Relaxed structures: F-43m ZnS(110) on Cmc21 Cs2S3(010)

6 cells of ZnS(110) on 2 of Cs2S3(010), with [1-10] along [10-1]; the film is strained by +3.7% and −3.5% in the plane and −0.6% along its normal. The learned potential PET-MAD placed the film on the substrate, for up to three pairs of terminations. DFT then relaxed up to 6 Å on each side of the interface, with the rest of the substrate held and the rest of the film rigid, and the same atoms of each slab alone.

The interface (32 Cs, 108 S and 60 Zn atoms), relaxed in r2SCAN+rVV10:
200
Lattice="7.6703 7.9851 0 -7.6703 7.9851 0 0 0 53.76" pbc="T T F"
Cs -0.004 0.148 7.195
Cs -0.004 8.133 7.195
Cs -3.835 5.561 7.385
Cs 3.835 5.561 7.385
S -2.164 2.641 8.127
S 2.157 2.639 8.115
S -2.164 10.627 8.127
S 2.157 10.625 8.115
S -3.841 9.459 8.539
S 3.83 9.459 8.539
S -0.008 5.481 9.468
S -0.008 13.466 9.468
S -5.984 6.635 9.905
S -1.699 6.634 9.912
S 1.686 6.635 9.905
S 5.971 6.634 9.912
Cs 0.005 1.77 10.691
Cs 0.005 9.755 10.691
Cs -3.837 11.877 11.021
Cs 3.834 11.877 11.021
Cs -3.835 7.94 12.514
Cs 3.835 7.94 12.514
Cs 0 5.717 12.886
Cs 0 13.702 12.886
S -1.674 2.646 13.601
S 1.674 2.646 13.601
S -1.674 10.631 13.601
S 1.674 10.631 13.601
S 0 1.493 14.052
S 0 9.478 14.052
S -3.835 5.485 14.973
S 3.835 5.485 14.973
S -5.509 6.638 15.424
S -2.161 6.638 15.424
S 2.161 6.638 15.424
S 5.509 6.638 15.424
Cs -3.835 9.71 16.139
Cs 3.835 9.71 16.139
Cs 0 3.948 16.511
Cs 0 11.933 16.511
Cs 0 7.94 17.99
Cs 0 15.926 17.99
Cs -3.835 5.717 18.363
Cs 3.835 5.717 18.363
S -2.161 2.646 19.078
S 2.161 2.646 19.078
S -2.161 10.631 19.078
S 2.161 10.631 19.078
S -3.835 9.478 19.528
S 3.835 9.478 19.528
S 0 5.485 20.449
S 0 13.47 20.449
S -5.996 6.638 20.9
S -1.674 6.638 20.9
S 1.674 6.638 20.9
S 5.996 6.638 20.9
Cs 0 1.725 21.615
Cs 0 9.71 21.615
Cs -3.835 11.933 21.987
Cs 3.835 11.933 21.987
Cs -3.908 7.944 23.24
Cs 3.801 8.061 23.212
Cs 0.144 5.872 23.919
Cs 0.248 13.582 23.931
S -1.722 2.782 24.385
S -1.887 10.486 24.369
S 1.62 2.66 24.585
S 1.488 10.371 24.734
S -0.123 1.581 24.969
S -0.284 9.305 25
S 5.361 6.634 25.755
S -4.313 5.129 25.995
S 3.613 5.569 25.98
S -2.686 6.411 26.03
Cs -4.371 9.111 27.104
Cs 4.158 9.617 27.081
Cs -0.326 4.256 27.327
Cs -1.036 11.77 27.318
S 1.849 13.808 27.302
S 2.375 6.573 27.361
Zn 3.408 5.974 29.346
S -0.58 7.566 29.335
Zn 2.286 12.695 29.316
S 0.649 0.991 29.396
S 3.269 3.627 29.427
S -3.077 4.797 29.426
S 5.717 6.291 29.41
S 1.887 10.374 29.404
Zn -2.647 6.924 29.904
Zn 6.267 8.339 30.012
Zn -0.111 9.634 30.017
Zn 1.248 3.024 30.126
Zn 0.307 6.672 31.3
S 2.566 7.015 31.308
Zn -6.121 7.92 31.289
S -3.831 8.295 31.314
Zn 2.778 9.352 31.271
Zn -3.55 10.65 31.323
Zn -1.032 13.334 31.282
S 1.275 13.62 31.272
Zn -2.316 3.956 31.384
S -0.017 4.349 31.433
S 5.077 9.639 31.42
S -1.284 10.989 31.399
S 0.649 0.979 33.22
S 3.201 3.659 33.241
Zn 3.451 6.002 33.203
S 5.748 6.301 33.243
S -0.644 7.646 33.229
S 1.92 10.321 33.241
Zn 2.155 12.649 33.198
Zn 0.925 3.297 33.302
S -3.22 4.997 33.262
Zn -2.933 7.311 33.255
Zn 6.028 8.606 33.294
Zn -0.353 9.962 33.29
Zn -2.292 3.985 35.132
S -0.011 4.329 35.132
Zn 0.265 6.647 35.132
S 2.546 6.991 35.132
Zn -6.127 7.978 35.132
S -3.846 8.322 35.132
Zn 2.822 9.309 35.132
S 5.103 9.653 35.132
Zn -3.57 10.64 35.132
S -1.289 10.984 35.132
Zn -1.014 13.301 35.132
S 1.267 13.645 35.132
S 0.628 1.002 37.02
Zn 0.904 3.32 37.02
S 3.185 3.664 37.02
S -3.207 4.995 37.02
Zn 3.461 5.982 37.02
S 5.742 6.326 37.02
Zn -2.931 7.312 37.02
S -0.65 7.657 37.02
Zn 6.017 8.643 37.02
Zn -0.374 9.974 37.02
S 1.907 10.318 37.02
Zn 2.182 12.636 37.02
Zn -2.292 3.985 38.908
S -0.011 4.329 38.907
Zn 0.265 6.647 38.908
S 2.546 6.991 38.907
Zn -6.127 7.978 38.908
S -3.846 8.322 38.907
Zn 2.822 9.309 38.908
S 5.103 9.653 38.907
Zn -3.57 10.64 38.908
S -1.289 10.984 38.907
Zn -1.014 13.301 38.908
S 1.267 13.645 38.907
S 0.628 1.002 40.795
Zn 0.904 3.32 40.796
S 3.185 3.664 40.795
S -3.207 4.995 40.795
Zn 3.461 5.982 40.796
S 5.742 6.326 40.795
Zn -2.931 7.312 40.796
S -0.65 7.657 40.795
Zn 6.017 8.643 40.796
Zn -0.374 9.974 40.796
S 1.907 10.318 40.795
Zn 2.182 12.636 40.796
Zn -2.286 3.976 42.652
S 0.001 4.317 42.701
Zn 0.271 6.638 42.652
S 2.557 6.979 42.701
Zn -6.121 7.969 42.652
S -3.834 8.309 42.701
Zn 2.828 9.299 42.652
S 5.114 9.64 42.701
Zn -3.564 10.63 42.652
S -1.278 10.971 42.701
Zn -1.007 13.292 42.652
S 1.279 13.633 42.701
S 0.627 1.002 44.546
S 3.184 3.664 44.546
S -3.208 4.995 44.546
S 5.741 6.326 44.546
S -0.651 7.656 44.546
S 1.906 10.318 44.546
Zn 0.902 3.326 44.654
Zn 3.459 5.988 44.654
Zn -2.933 7.319 44.654
Zn 6.016 8.65 44.654
Zn -0.376 9.981 44.654
Zn 2.18 12.642 44.654
Zn -2.042 3.693 45.987
Zn 0.514 6.355 45.987
Zn -5.878 7.685 45.987
Zn 3.071 9.016 45.987
Zn -3.321 10.347 45.987
Zn -0.764 13.009 45.987
S 0.036 4.255 46.574
S 2.593 6.916 46.574
S -3.799 8.247 46.574
S 5.15 9.578 46.574
S -1.242 10.909 46.574
S 1.315 13.571 46.574

The strained slab of F-43m ZnS(110) alone (60 S and 60 Zn atoms), relaxed in r2SCAN+rVV10:
120
Lattice="7.6703 7.9851 0 -7.6703 7.9851 0 0 0 30.24" pbc="T T F"
S 0.675 0.921 6.51
S 3.232 3.583 6.51
S -3.158 4.913 6.508
S 5.788 6.244 6.51
S -0.604 7.574 6.509
S 1.953 10.238 6.512
Zn 1.155 3.019 7.096
Zn 3.711 5.681 7.096
Zn -2.681 7.012 7.095
Zn 6.268 8.343 7.096
Zn -0.125 9.673 7.096
Zn 2.434 12.335 7.096
Zn -2.295 3.985 8.43
Zn 0.261 6.646 8.43
Zn -6.13 7.977 8.43
Zn 2.819 9.308 8.431
Zn -3.573 10.638 8.431
Zn -1.017 13.301 8.431
S -0.013 4.321 8.54
S 2.543 6.983 8.54
S -3.849 8.313 8.54
S 5.1 9.645 8.54
S -1.291 10.976 8.54
S 1.265 13.637 8.54
S 0.64 0.982 10.386
Zn 0.911 3.303 10.431
S 3.197 3.644 10.386
S -3.196 4.975 10.386
Zn 3.467 5.965 10.431
S 5.752 6.306 10.387
Zn -2.924 7.295 10.431
S -0.639 7.636 10.386
Zn 6.024 8.627 10.431
Zn -0.367 9.957 10.431
S 1.918 10.299 10.387
Zn 2.189 12.619 10.431
Zn -2.294 3.981 12.291
S -0.013 4.325 12.29
Zn 0.263 6.643 12.291
S 2.544 6.987 12.29
Zn -6.129 7.974 12.291
S -3.848 8.318 12.29
Zn 2.82 9.305 12.291
S 5.101 9.649 12.29
Zn -3.572 10.636 12.291
S -1.291 10.98 12.29
Zn -1.015 13.297 12.291
S 1.266 13.641 12.29
S 0.626 0.998 14.178
Zn 0.902 3.316 14.178
S 3.183 3.66 14.178
S -3.209 4.991 14.178
Zn 3.459 5.978 14.178
S 5.74 6.322 14.178
Zn -2.933 7.309 14.178
S -0.652 7.653 14.178
Zn 6.016 8.639 14.178
Zn -0.376 9.97 14.178
S 1.905 10.314 14.178
Zn 2.181 12.632 14.178
Zn -2.294 3.981 16.066
S -0.013 4.325 16.066
Zn 0.263 6.643 16.066
S 2.544 6.987 16.066
Zn -6.129 7.974 16.066
S -3.848 8.318 16.066
Zn 2.82 9.305 16.066
S 5.101 9.649 16.066
Zn -3.572 10.636 16.066
S -1.291 10.98 16.066
Zn -1.015 13.297 16.066
S 1.266 13.641 16.066
S 0.626 0.998 17.953
Zn 0.902 3.316 17.954
S 3.183 3.66 17.953
S -3.209 4.991 17.953
Zn 3.459 5.978 17.954
S 5.74 6.322 17.953
Zn -2.933 7.309 17.954
S -0.652 7.653 17.953
Zn 6.016 8.639 17.954
Zn -0.376 9.97 17.954
S 1.905 10.314 17.953
Zn 2.181 12.632 17.954
Zn -2.287 3.972 19.81
Zn 0.269 6.634 19.81
Zn -6.122 7.965 19.81
Zn 2.826 9.296 19.81
Zn -3.566 10.626 19.81
Zn -1.009 13.288 19.81
S -0.001 4.313 19.859
S 2.556 6.975 19.859
S -3.836 8.306 19.859
S 5.112 9.636 19.859
S -1.28 10.967 19.859
S 1.277 13.629 19.859
S 0.625 0.998 21.704
S 3.182 3.66 21.704
S -3.21 4.991 21.704
S 5.739 6.322 21.704
S -0.653 7.652 21.704
S 1.904 10.314 21.704
Zn 0.9 3.323 21.812
Zn 3.457 5.984 21.812
Zn -2.935 7.315 21.812
Zn 6.014 8.646 21.812
Zn -0.378 9.977 21.812
Zn 2.178 12.638 21.812
Zn -2.044 3.689 23.146
Zn 0.512 6.351 23.146
Zn -5.879 7.682 23.146
Zn 3.069 9.012 23.146
Zn -3.323 10.343 23.146
Zn -0.766 13.005 23.146
S 0.035 4.251 23.732
S 2.591 6.912 23.732
S -3.801 8.243 23.732
S 5.148 9.574 23.732
S -1.244 10.905 23.732
S 1.313 13.567 23.732
